Relaxed crystal structures

Zn3TeO6 (R3), relaxed in HSE06:
{"group": "R3", "cell": {"a": 5.192, "c": 13.843}, "sites": [["Te", "3a", 0, 0, 0.16], ["Zn", "3a", 0, 0, 0.3744], ["Zn", "3a", 0, 0, 0.6451], ["Zn", "3a", 0, 0, 0.8651], ["O", "9b", 0.2865, -0.0074, 0.2482], ["O", "9b", 0.6631, 0.9652, 0.7554]]}

Cd3TeO6 (R3), relaxed in HSE06:
{"group": "R3", "cell": {"a": 5.579, "c": 14.401}, "sites": [["Te", "3a", 0, 0, 0.16], ["Cd", "3a", 0, 0, 0.3798], ["Cd", "3a", 0, 0, 0.6478], ["Cd", "3a", 0, 0, 0.8713], ["O", "9b", 0.2626, -0.0194, 0.2436], ["O", "9b", 0.6431, 0.9371, 0.756]]}

BeSnO3 (R-3c), relaxed in HSE06:
{"group": "R-3c", "cell": {"a": 4.882, "c": 14.582}, "sites": [["Sn", "6b", 0, 0, 0], ["Be", "6a", 0, 0, 0.25], ["O", "18e", 0.317, 0, 0.25]]}

Zn4TeO7 (F-43m), relaxed in HSE06:
{"group": "F-43m", "cell": {"a": 8.568}, "sites": [["Zn", "16e", 0.3757, 0.3757, 0.3757], ["Te", "4a", 0, 0, 0], ["O", "4c", 0.25, 0.25, 0.25], ["O", "24f", 0.2272, 0, 0]]}
